Relaxed crystal structures

MgTa2N3 (P63/mcm), relaxed in r2SCAN:
{"group": "P6_3/mcm", "cell": {"a": 5.207, "c": 10.445}, "sites": [["Mg", "4d", "1/3", "2/3", 0], ["Ta", "2b", 0, 0, 0], ["Ta", "6g", 0.6641, 0, 0.25], ["N", "12k", 0.3288, 0, 0.1197]]}

TiTa4N6 (P6322), relaxed in r2SCAN:
{"group": "P6_322", "cell": {"a": 5.173, "c": 10.259}, "sites": [["Ti", "2c", "1/3", "2/3", 0.25], ["Ta", "2d", "1/3", "2/3", 0.75], ["Ta", "6g", 0.6773, 0, 0], ["N", "12i", 0.3441, -0.0016, 0.1298]]}

TiTa4N6 (P6322), relaxed in PBEsol:
{"group": "P6_322", "cell": {"a": 5.155, "c": 10.178}, "sites": [["Ti", "2c", "1/3", "2/3", 0.25], ["Ta", "2d", "1/3", "2/3", 0.75], ["Ta", "6g", 0.6765, 0, 0], ["N", "12i", 0.3411, -0.0022, 0.1295]]}

ZrTa4N6 (P6322), relaxed in r2SCAN:
{"group": "P6_322", "cell": {"a": 5.243, "c": 10.468}, "sites": [["Zr", "2c", "1/3", "2/3", 0.25], ["Ta", "2d", "1/3", "2/3", 0.75], ["Ta", "6g", 0.6765, 0, 0], ["N", "12i", 0.3476, 0.0093, 0.1264]]}

ZrTi3Ta16N24 (P312), relaxed in r2SCAN:
{"group": "P312", "cell": {"a": 5.191, "c": 20.626}, "sites": [["Zr", "1c", "1/3", "2/3", 0], ["Ti", "2i", "2/3", "1/3", 0.2516], ["Ti", "1d", "1/3", "2/3", 0.5], ["Ta", "1e", "2/3", "1/3", 0], ["Ta", "2h", "1/3", "2/3", 0.252], ["Ta", "1f", "2/3", "1/3", 0.5], ["Ta", "6l", 0.3234, 0.0001, 0.1276], ["Ta", "6l", 0.6777, 0.0001, 0.3759], ["N", "6l", 0.6624, 0.0089, 0.0631], ["N", "6l", 0.6555, 0.0012, 0.192], ["N", "6l", 0.3462, 0.0017, 0.3114], ["N", "6l", 0.3446, -0.0016, 0.4403]]}

Zr3TiTa16N24 (P312), relaxed in r2SCAN:
{"group": "P312", "cell": {"a": 5.226, "c": 20.833}, "sites": [["Ti", "1c", "1/3", "2/3", 0], ["Zr", "2i", "2/3", "1/3", 0.2484], ["Zr", "1d", "1/3", "2/3", 0.5], ["Ta", "1e", "2/3", "1/3", 0], ["Ta", "2h", "1/3", "2/3", 0.2481], ["Ta", "1f", "2/3", "1/3", 0.5], ["Ta", "6l", 0.3226, -0.0003, 0.1225], ["Ta", "6l", 0.6762, 0, 0.3742], ["N", "6l", 0.6535, -0.0012, 0.0589], ["N", "6l", 0.6527, -0.0088, 0.1861], ["N", "6l", 0.3379, -0.0094, 0.3105], ["N", "6l", 0.3471, 0.0092, 0.4378]]}

ZrTa3NbN6 (P6322), relaxed in r2SCAN:
{"group": "P6_322", "cell": {"a": 5.246, "c": 10.475}, "sites": [["Zr", "2c", "1/3", "2/3", 0.25], ["Nb", "2d", "1/3", "2/3", 0.75], ["Ta", "6g", 0.6766, 0, 0], ["N", "12i", 0.3455, 0.0069, 0.1253]]}

Zr3TiTa16N24 (C2/m), relaxed in r2SCAN:
{"group": "C2/m", "cell": {"a": 5.277, "b": 9.359, "c": 21.095, "beta": 108.34}, "sites": [["Ti", "2a", 0, 0, 0], ["Zr", "4i", 0.0002, 0, 0.2487], ["Zr", "2c", 0, 0, 0.5], ["Ta", "4g", 0, 0.352, 0], ["Ta", "8j", -0.0002, 0.3527, 0.2487], ["Ta", "4h", 0, 0.3527, 0.5], ["Ta", "8j", 0.0036, 0.1608, 0.1231], ["Ta", "8j", 0.0002, 0.1617, 0.3744], ["N", "4i", 0.7498, 0, 0.0667], ["N", "8j", 0.7423, 0.3255, 0.0588], ["N", "4i", 0.2574, 0, 0.1782], ["N", "8j", 0.2534, 0.3207, 0.1875], ["N", "4i", 0.7432, 0, 0.3191], ["N", "8j", 0.7467, 0.3204, 0.3099], ["N", "4i", 0.2571, 0, 0.4296], ["N", "8j", 0.2533, 0.3207, 0.4388]]}
